Relaxed structures: In0.125Ga0.875Sb/In0.5625Al0.4375As on GaSb(001)

Each layer is strained to the substrate's lattice, and an alloy is one quasirandom cell.

A superlattice of the two layers (Al11As24Ga20In17Sb24), relaxed in r2SCAN:
96
Lattice="8.6394 0 0 0 8.6394 0 0 0 35.635" pbc="T T T"
In 0.01 8.605 0.709
Ga 0.004 4.362 0.752
Ga 4.317 4.357 0.785
Ga 4.314 8.604 0.792
Sb 2.153 4.323 2.326
Sb 6.489 4.427 2.275
Sb 6.414 8.527 2.341
Sb 2.228 0.003 2.397
Ga 2.177 2.181 3.898
In 6.48 2.175 3.887
Ga 2.172 6.464 3.894
Ga 6.47 6.459 3.935
Sb 0.011 6.478 5.443
Sb 0.091 2.158 5.509
Sb 4.244 2.165 5.521
Sb 4.311 6.468 5.459
Ga 0.019 4.333 7.004
Ga 4.306 4.33 7.002
Ga 0.019 8.623 7.008
Ga 4.305 8.623 7.011
Sb 2.174 4.332 8.535
Sb 6.471 4.32 8.51
Sb 6.482 8.638 8.532
Sb 2.161 8.626 8.559
Ga 2.175 2.174 10.061
Ga 6.466 2.173 10.059
Ga 2.176 6.465 10.065
Ga 6.465 6.465 10.061
Sb 0.004 2.232 11.562
Sb 4.318 2.159 11.622
Sb 0.012 6.407 11.551
Sb 4.307 6.478 11.611
Ga 0.025 4.328 13.154
Ga 4.306 4.326 13.151
In 0.026 8.633 13.21
Ga 4.298 8.63 13.151
Sb 6.481 4.383 14.639
Sb 2.17 4.316 14.73
Sb 6.364 8.568 14.749
Sb 2.279 0.006 14.842
Ga 2.214 2.191 16.335
In 6.438 2.189 16.349
Ga 2.204 6.45 16.316
Ga 6.434 6.444 16.271
Sb 8.619 6.496 17.742
Sb 0.1 2.134 17.885
Sb 4.341 6.371 17.881
Sb 4.229 2.259 18.025
In 8.629 4.362 19.517
Al 4.318 4.362 19.608
In 4.325 8.591 19.584
In 8.633 8.586 19.593
As 2.233 4.444 20.947
As 6.398 4.326 20.993
As 2.16 8.526 21.102
As 6.477 8.637 21.146
In 2.167 2.213 22.402
Al 6.466 2.21 22.371
Al 2.169 6.432 22.401
Al 6.467 6.433 22.366
As 4.329 6.376 23.678
As 8.627 6.365 23.659
As 4.439 2.259 23.787
As 8.516 2.266 23.767
Al 4.356 4.352 25.12
Al 8.599 4.351 25.116
In 4.358 8.603 25.132
In 8.591 8.602 25.131
As 2.158 4.321 26.356
As 6.478 4.436 26.479
As 2.163 0.007 26.567
As 6.466 8.539 26.694
In 2.177 2.227 27.984
In 6.464 2.226 27.989
In 2.176 6.422 27.975
Al 6.465 6.427 27.979
As 8.527 6.453 29.342
As 4.435 6.363 29.411
As 8.638 2.176 29.464
As 4.322 2.269 29.533
Al 4.356 4.353 30.875
In 8.591 4.354 30.929
In 4.361 8.6 30.879
In 8.591 8.596 30.888
As 2.28 4.437 32.225
As 2.16 8.531 32.333
As 6.343 4.323 32.377
As 6.472 0.002 32.483
In 2.202 2.2 33.661
Al 6.437 2.197 33.721
Al 2.197 6.447 33.653
Al 6.437 6.449 33.707
As 0.02 6.362 34.897
As 8.551 2.281 35.016
As 4.293 6.483 35.038
As 4.405 2.157 35.155
